Relaxed surfaces of Zn2LiInS3Se (Pmn21)

Miller indices refer to the conventional cell with roughly a = 7.9 Å, b = 6.8 Å, c = 6.4 Å. A slab's termination, or an adsorbate's site, needn't be the most stable one. Unless it was free, the lattice is the bulk crystal's, which may come from another functional.

A (110) slab (4 In, 4 Li, 12 S, 4 Se and 8 Zn atoms), relaxed in r2SCAN+rVV10:
32
Lattice="6.4407 0 0 0 10.4018 0 0 0 23.9881" pbc="T T F"
S 0.756 2.229 7.129
Li 3.085 1.953 7.316
S 4.104 10.243 7.523
Zn 6.198 0.432 7.995
S 0.899 6.066 8.505
In 0.177 3.745 8.937
Se 3.995 3.68 8.975
Zn 3.03 5.844 9.162
In 3.336 9.696 9.749
Se 0.757 9.617 9.824
Zn 0.045 7.312 10.262
S 4.151 7.399 10.318
Zn 3.267 2.928 11.224
S 0.926 3.016 11.203
Li 0.045 0.815 11.592
S 4.07 0.782 11.627
S 0.85 6.646 12.362
Li 3.266 6.613 12.397
S 4.146 4.413 12.785
Zn 0.047 4.5 12.765
S 0.93 0.029 13.67
Zn 3.265 0.116 13.726
In 0.115 8.134 14.239
Se 3.978 8.213 14.164
Zn 6.25 1.584 14.826
Se 0.775 3.748 15.013
In 3.397 3.683 15.051
S 4.119 1.362 15.483
Zn 2.978 6.997 15.993
S 0.884 7.587 16.465
Li 6.305 5.476 16.672
S 3.976 5.2 16.859

A (120) slab (8 In, 8 Li, 24 S, 8 Se and 16 Zn atoms), relaxed in r2SCAN+rVV10:
64
Lattice="6.4407 0 0 0 17.14 0 0 0 28.0226" pbc="T T F"
S 4.07 0.804 7.032
S 0.735 3.178 7.359
Li 3.057 2.858 7.477
Zn 6.15 1.217 7.668
S 4.059 14.259 8.609
In 3.378 16.574 8.912
Se 0.772 16.65 9.031
Zn 6.123 14.548 9.292
In 0.177 4.108 9.526
Se 3.996 4.052 9.539
S 0.896 6.456 9.83
S 4.079 10.728 10.128
Zn 3.029 6.047 10.387
Li 3.284 12.959 10.405
S 0.847 13.065 10.613
Zn 6.154 11.093 10.779
S 4.065 0.425 11.154
Li 0.041 0.509 11.255
Zn 3.28 2.593 11.405
S 0.94 2.721 11.454
Zn 0.036 7.104 11.875
S 4.144 7.196 11.958
In 3.342 9.563 12.115
Se 0.759 9.448 12.169
Se 3.997 13.945 12.693
In 0.133 14.029 12.833
Zn 3.3 16.289 12.941
S 0.953 16.33 13.049
S 4.162 3.603 13.339
Zn 0.071 3.626 13.395
S 0.842 5.825 13.669
Li 3.254 5.803 13.679
Li 0.033 10.431 14.344
S 4.062 10.41 14.354
Zn 3.291 12.608 14.627
S 0.942 12.631 14.684
S 4.174 17.044 14.974
Zn 0.08 17.085 15.082
In 3.354 2.205 15.189
Se 0.777 2.289 15.33
In 0.122 6.671 15.908
Se 3.979 6.786 15.854
S 0.924 9.038 16.065
Zn 3.256 9.13 16.147
S 4.161 13.513 16.569
Zn 0.059 13.641 16.618
Li 3.261 15.725 16.768
S 0.845 15.809 16.869
Zn 2.933 5.141 17.243
S 4.068 3.17 17.41
Li 0.064 3.275 17.618
Zn 6.25 10.187 17.636
S 0.859 5.506 17.894
S 4.117 9.778 18.193
In 3.397 12.126 18.497
Se 0.775 12.183 18.483
Zn 2.903 1.686 18.73
Se 3.993 16.724 18.992
In 0.157 16.8 19.111
S 0.839 1.976 19.414
Zn 2.93 15.018 20.355
Li 6.278 13.376 20.546
S 3.956 13.056 20.664
S 0.85 15.43 20.99

A (010) slab (4 In, 4 Li, 12 S, 4 Se and 8 Zn atoms), relaxed in r2SCAN+rVV10:
32
Lattice="6.4407 0 0 0 7.8652 0 0 0 25.8152" pbc="T T F"
S 4.042 2.003 7.002
S 4.042 5.862 7.002
Zn 6.107 2.047 7.736
Zn 6.107 5.819 7.736
Li 3.266 3.933 8.118
In 3.382 0 8.212
Se 0.768 0 8.346
S 0.83 3.933 8.331
Se 4.001 3.933 10.597
S 4.059 0 10.655
Li 0.024 0 10.786
In 0.136 3.933 10.753
Zn 3.303 1.899 11.773
Zn 3.303 5.967 11.773
S 0.957 1.915 11.879
S 0.957 5.951 11.879
S 4.177 2.018 13.936
S 4.177 5.847 13.936
Zn 0.083 2.034 14.042
Zn 0.083 5.831 14.042
Li 3.245 3.933 15.029
In 3.357 0 15.062
Se 0.781 0 15.218
S 0.838 3.933 15.16
S 4.05 0 17.484
Se 3.988 3.933 17.469
In 0.161 3.933 17.603
Li 0.046 0 17.697
Zn 2.887 1.886 18.079
Zn 2.887 5.979 18.079
S 0.821 1.93 18.813
S 0.821 5.935 18.813

A (100) slab (4 In, 4 Li, 12 S, 4 Se and 8 Zn atoms), relaxed in r2SCAN+rVV10 with the first 16 atoms held:
32
Lattice="6.4407 0 0 0 6.807 0 0 0 28.1586" pbc="T T F"
S 4.019 1.238 11.103
Li 6.419 1.275 11.103
Se 0.711 5.672 11.103
In 3.29 5.678 11.103
S 0.88 2.334 13.037
Zn 3.217 2.326 13.014
S 4.1 4.473 13.101
Zn 6.438 4.482 13.123
In 0.07 1.129 15.035
Se 3.931 1.135 15.035
Li 3.199 5.532 15.035
S 0.798 5.569 15.035
Zn 6.438 4.482 16.947
S 0.88 2.334 17.033
S 4.1 4.473 16.97
Zn 3.217 2.326 17.056
Se 3.898 1.336 6.995
S 0.742 5.478 7.095
Li 3.078 5.775 7.331
In 6.24 0.786 7.632
Zn 0.008 4.477 9.041
Zn 3.258 2.287 9.132
S 4.091 4.486 9.095
S 0.898 2.333 9.168
S 4.037 1.252 18.975
Se 0.708 5.664 18.966
In 3.302 5.688 18.987
Li 0.04 1.278 19.106
Zn 2.895 2.587 20.483
Zn 6.261 4.025 20.508
S 4.08 4.479 20.993
S 0.838 2.189 21.15

A (100) slab (4 In, 4 Li, 12 S, 4 Se and 8 Zn atoms), relaxed in r2SCAN+rVV10:
32
Lattice="6.4407 0 0 0 6.807 0 0 0 30.1339" pbc="T T F"
S 3.93 4.524 6.891
Zn 3.944 2.693 7.92
Se 0.584 5.407 8.921
In 3.102 5.517 8.978
S 4.04 1.076 9.343
Li 6.436 0.887 9.485
S 0.857 2.324 11.138
S 4.061 4.459 11.054
Zn 6.422 4.528 11.067
Zn 3.183 2.334 11.215
Li 3.166 5.501 13.018
S 0.759 5.551 13.044
In 0.06 1.117 13.146
Se 3.914 1.108 13.178
S 4.071 4.474 14.993
Zn 6.411 4.475 14.956
S 0.85 2.333 15.141
Zn 3.191 2.332 15.178
Se 0.694 5.699 16.956
In 3.28 5.69 16.988
S 3.979 1.256 17.09
Li 6.386 1.306 17.116
Zn 6.404 4.473 18.919
S 4.077 4.483 18.996
S 0.841 2.348 19.08
Zn 3.201 2.279 19.067
Li 3.216 5.92 20.649
S 0.82 5.731 20.791
In 6.323 1.29 21.156
Se 3.805 1.4 21.213
Zn 0.723 4.114 22.214
S 0.71 2.283 23.243

A (110) slab (6 In, 6 Li, 18 S, 6 Se and 12 Zn atoms), relaxed in r2SCAN+rVV10 with the first 24 atoms held:
48
Lattice="6.4407 0 0 0 10.4018 0 0 0 29.1352" pbc="T T F"
S 0.88 2.99 11.206
Zn 3.217 2.967 11.215
S 4.019 0.81 11.643
Li 6.419 0.834 11.671
S 0.798 6.618 12.345
Li 3.199 6.594 12.317
S 4.1 4.438 12.782
Zn 6.438 4.461 12.774
S 0.88 0.065 13.738
Zn 3.217 0.076 13.717
In 0.07 8.167 14.135
Se 3.931 8.171 14.139
Se 0.711 3.712 14.996
In 3.29 3.716 15
S 4.1 1.416 15.397
Zn 6.438 1.405 15.418
S 0.88 7.445 16.353
Zn 3.217 7.422 16.362
S 4.019 5.265 16.79
Li 6.419 5.289 16.818
Li 3.199 0.647 17.464
S 0.798 0.671 17.492
S 4.1 8.893 17.929
Zn 6.438 8.915 17.921
S 0.713 2.221 7.14
Li 3.043 1.963 7.317
S 4.061 10.258 7.54
Zn 6.157 0.432 8.03
S 0.854 6.066 8.494
In 0.143 3.742 8.946
Se 3.957 3.698 8.972
Zn 2.992 5.864 9.133
In 3.286 9.731 9.769
Se 0.707 9.633 9.876
Zn 0.002 7.317 10.246
S 4.109 7.42 10.289
S 0.889 4.463 18.847
Zn 3.223 4.566 18.89
Se 3.928 2.25 19.259
In 0.066 2.152 19.366
Zn 6.212 6.018 20.003
In 3.363 8.14 20.189
Se 0.737 8.185 20.164
S 4.074 5.816 20.641
Zn 2.937 1.049 21.105
S 0.841 1.625 21.595
Li 6.263 9.92 21.818
S 3.933 9.662 21.995
